Relaxed surfaces of Sc6Rh2Al (Immm)

Miller indices refer to the conventional cell with roughly a = 8.8 Å, b = 8.8 Å, c = 9.7 Å. A slab's termination, or an adsorbate's site, needn't be the most stable one. Unless it was free, the lattice is the bulk crystal's, which may come from another functional.

A (010) slab (6 Al, 12 Rh and 36 Sc atoms), relaxed in r2SCAN:
54
Lattice="8.8124 0 0 0 9.6235 0 0 0 27.4537" pbc="T T F"
Sc 4.406 3.279 7.672
Sc 4.406 6.345 7.672
Sc 2.654 0 7.826
Sc 6.159 0 7.826
Rh 4.406 1.386 9.129
Rh 4.406 8.237 9.129
Rh 2.834 4.812 9.231
Rh 5.978 4.812 9.231
Al 0 4.812 9.324
Al 0 0 9.402
Sc 1.733 2.507 9.486
Sc 7.079 2.507 9.486
Sc 1.733 7.117 9.486
Sc 7.079 7.117 9.486
Sc 4.406 3.196 11.061
Sc 4.406 6.427 11.061
Sc 2.818 0 11.196
Sc 5.994 0 11.196
Sc 1.638 4.812 11.884
Sc 7.174 4.812 11.884
Sc 0 1.652 12.025
Sc 0 7.972 12.025
Rh 1.511 0 13.727
Al 4.406 0 13.727
Rh 7.301 0 13.727
Sc 2.668 2.297 13.727
Sc 6.144 2.297 13.727
Rh 0 3.497 13.727
Al 4.406 4.812 13.727
Rh 0 6.127 13.727
Sc 2.668 7.326 13.727
Sc 6.144 7.326 13.727
Sc 0 1.652 15.429
Sc 0 7.972 15.429
Sc 1.638 4.812 15.57
Sc 7.174 4.812 15.57
Sc 2.818 0 16.257
Sc 5.994 0 16.257
Sc 4.406 3.196 16.393
Sc 4.406 6.427 16.393
Sc 1.733 2.507 17.967
Sc 7.079 2.507 17.967
Sc 1.733 7.117 17.967
Sc 7.079 7.117 17.967
Al 0 0 18.052
Al 0 4.812 18.13
Rh 2.834 4.812 18.223
Rh 5.978 4.812 18.223
Rh 4.406 1.386 18.325
Rh 4.406 8.237 18.325
Sc 2.654 0 19.628
Sc 6.159 0 19.628
Sc 4.406 3.279 19.782
Sc 4.406 6.345 19.782

A (011) slab (8 Al, 16 Rh and 48 Sc atoms), relaxed in r2SCAN:
72
Lattice="7.8628 0 0 -2.014 14.5974 0 0 0 27.8693" pbc="T T F"
Al 0.318 5.52 7.748
Rh 3.695 2.452 8.337
Rh -1.221 9.892 8.329
Sc 5.867 3.982 8.415
Sc 0.974 11.292 8.424
Sc 2.743 0.058 9.037
Sc 0.995 2.695 8.968
Sc 5.848 7.261 8.976
Sc 4.043 9.863 9.04
Sc 5.855 0.804 9.091
Sc 2.913 5.228 9.091
Sc 1.05 8.057 9.078
Sc 5.869 12.485 9.078
Rh 6.674 2.677 10.621
Rh 4.999 5.225 10.628
Sc 0.061 5.359 10.571
Rh 1.844 10.045 10.552
Rh 0.098 12.552 10.554
Sc 2.983 12.663 10.574
Al 0.392 0.322 10.655
Al 3.441 7.593 10.675
Sc 3.828 2.628 10.818
Sc -1.016 9.917 10.804
Sc 0.868 2.702 12.277
Sc 5.805 7.126 12.271
Sc 3.857 10.01 12.274
Sc 0.803 14.428 12.279
Sc 5.997 0.706 12.526
Sc 2.9 5.337 12.518
Sc 1.122 8.021 12.508
Sc 5.834 12.627 12.516
Sc 5.894 3.997 13.043
Sc 0.992 11.304 13.031
Rh 0.137 5.413 13.1
Rh 3.08 12.719 13.067
Al 3.405 2.323 13.947
Al 6.4 9.632 13.923
Sc 0.95 0.65 14.838
Rh 1.805 6.541 14.77
Sc 3.911 7.957 14.826
Rh 4.711 13.833 14.803
Sc 3.808 11.248 15.344
Sc 0.82 3.933 15.361
Sc 6.905 6.617 15.351
Sc 1.956 13.924 15.353
Sc 5.948 1.944 15.596
Sc 4 4.828 15.598
Sc 1.074 9.252 15.592
Sc -0.875 12.124 15.59
Sc 2.958 2.037 17.065
Sc 5.977 9.326 17.051
Al 6.364 4.361 17.195
Rh 4.805 6.729 17.242
Rh 3.131 9.277 17.248
Al 1.55 11.632 17.214
Rh 0.098 1.909 17.317
Sc 1.881 6.595 17.298
Sc 4.808 13.888 17.295
Rh -0.17 14 17.315
Sc 5.762 2.091 18.83
Sc 0.892 3.897 18.792
Sc 6.892 6.726 18.779
Sc 3.95 11.15 18.778
Sc -0.801 11.896 18.832
Sc 1.922 14.066 18.792
Sc 3.957 4.693 18.893
Sc 0.947 9.259 18.901
Sc 0.968 0.662 19.445
Rh 3.163 2.062 19.54
Sc 3.937 7.972 19.454
Rh 6.11 9.502 19.532
Al 1.624 6.434 20.121

A (110) slab (8 Al, 16 Rh and 48 Sc atoms), relaxed in r2SCAN:
72
Lattice="9.6235 0 0 0 12.4372 0 0 0 27.3371" pbc="T T F"
Al 4.812 2.967 7.698
Al 4.812 8.777 7.945
Sc 4.812 5.908 7.997
Sc 0 11.808 8.293
Sc 2.02 8.2 8.698
Sc 7.603 8.2 8.698
Sc 2.434 1.842 8.786
Sc 7.19 1.842 8.786
Sc 3.269 11.093 9.337
Sc 6.354 11.093 9.337
Sc 1.651 4.915 9.368
Sc 7.973 4.915 9.368
Rh 4.812 1.106 9.458
Rh 0 7.156 9.813
Rh 3.475 6.409 10.162
Rh 6.148 6.409 10.162
Rh 1.371 12.377 10.344
Rh 8.252 12.377 10.344
Sc 4.812 3.807 10.439
Sc 0 9.862 10.674
Sc 0 2.366 10.793
Sc 4.812 8.689 10.848
Rh 4.812 11.382 11.631
Rh 0 5.035 11.674
Sc 3.161 1.221 11.765
Sc 6.462 1.221 11.765
Sc 1.719 7.378 11.838
Sc 7.904 7.378 11.838
Sc 2.302 4.296 12.437
Sc 7.321 4.296 12.437
Sc 2.538 10.544 12.474
Sc 7.085 10.544 12.474
Sc 0 0.126 13.018
Sc 4.812 6.415 13.024
Al 0 3.057 13.635
Al 4.812 3.115 13.62
Al 0 9.246 13.717
Al 4.812 9.304 13.702
Sc 0 5.946 14.313
Sc 4.812 12.235 14.319
Sc 2.273 1.816 14.863
Sc 7.35 1.816 14.863
Sc 2.51 8.064 14.9
Sc 7.114 8.064 14.9
Sc 3.092 4.983 15.499
Sc 6.531 4.983 15.499
Sc 1.651 11.14 15.572
Sc 7.973 11.14 15.572
Rh 0 0.978 15.706
Rh 4.812 7.326 15.663
Sc 0 3.672 16.489
Sc 4.812 9.995 16.544
Sc 4.812 2.499 16.663
Sc 0 8.554 16.898
Rh 3.441 12.421 16.993
Rh 6.183 12.421 16.993
Rh 1.337 5.951 17.175
Rh 8.287 5.951 17.175
Rh 4.812 5.205 17.524
Rh 0 11.255 17.879
Sc 1.542 1.268 18
Sc 8.081 1.268 18
Sc 3.161 7.445 17.969
Sc 6.462 7.445 17.969
Sc 2.791 4.16 18.639
Sc 6.832 4.16 18.639
Sc 2.378 10.519 18.551
Sc 7.245 10.519 18.551
Sc 4.812 0.552 19.044
Sc 0 6.453 19.34
Al 0 3.584 19.392
Al 0 9.393 19.639

A (101) slab (8 Al, 16 Rh and 48 Sc atoms), relaxed in r2SCAN:
72
Lattice="7.8628 0 0 1.9332 14.5648 0 0 0 27.8983" pbc="T T F"
Al 7.434 0.298 7.758
Sc 4.949 1.929 7.938
Sc 1.891 9.318 7.922
Sc 7.996 3.136 8.546
Sc 6.966 13.241 8.507
Sc 1.939 5.985 8.591
Sc 4.985 10.509 8.59
Rh 2.94 3.36 8.738
Rh 7.788 10.579 8.739
Sc 2.151 0.794 9.446
Sc 2.042 12.276 9.436
Sc 4.968 4.902 9.48
Sc 7.123 8.085 9.469
Rh 7.796 5.32 9.817
Rh 4.877 12.616 9.824
Sc 6.81 0.701 10.425
Sc 3.832 7.996 10.384
Al 4.391 2.313 10.779
Al 1.459 9.615 10.769
Sc 2.023 3.923 11.024
Sc 6.935 11.211 11.034
Rh 6.004 6.529 11.402
Rh 3.149 13.755 11.523
Sc 6.721 3.791 11.889
Sc 0.947 6.9 11.885
Sc 3.775 11.074 11.878
Sc 5.871 14.186 11.882
Sc 1.033 1.402 12.813
Sc 3.99 5.8 12.819
Rh 3.11 8.487 12.813
Sc 5.941 8.673 12.819
Sc 8.904 13.072 12.82
Rh 6.054 1.217 12.874
Sc 4 2.598 13.594
Sc 8.926 9.861 13.585
Al 1.482 4.29 13.94
Al 6.412 11.553 13.958
Sc 6.831 5.983 14.313
Sc 3.895 13.246 14.305
Rh 7.77 0.062 15.024
Sc 6.853 2.772 15.078
Sc 1.954 7.171 15.08
Rh 4.784 7.357 15.085
Sc 3.905 10.044 15.079
Sc 6.862 14.442 15.085
Sc 2.023 1.658 16.017
Sc 4.119 4.77 16.02
Sc 6.948 8.944 16.013
Sc 9.036 12.052 16.009
Rh 4.746 2.089 16.376
Rh 1.89 9.314 16.497
Sc 0.96 4.632 16.864
Sc 5.872 11.921 16.874
Al 6.435 6.229 17.129
Al 3.503 13.531 17.12
Sc 7.014 0.578 17.474
Sc 4.062 7.848 17.514
Rh 3.018 3.228 18.074
Rh 7.961 10.524 18.081
Sc 8.634 7.759 18.429
Sc 2.926 10.941 18.418
Sc 3.81 0.485 18.452
Sc 5.853 3.568 18.463
Rh 7.97 5.265 19.159
Rh 4.954 12.484 19.16
Sc 2.91 5.335 19.309
Sc 5.956 9.859 19.307
Sc 0.929 2.603 19.392
Sc 7.761 12.708 19.352
Sc 6.003 6.525 19.977
Sc 2.946 13.914 19.96
Al 6.39 0.981 20.141
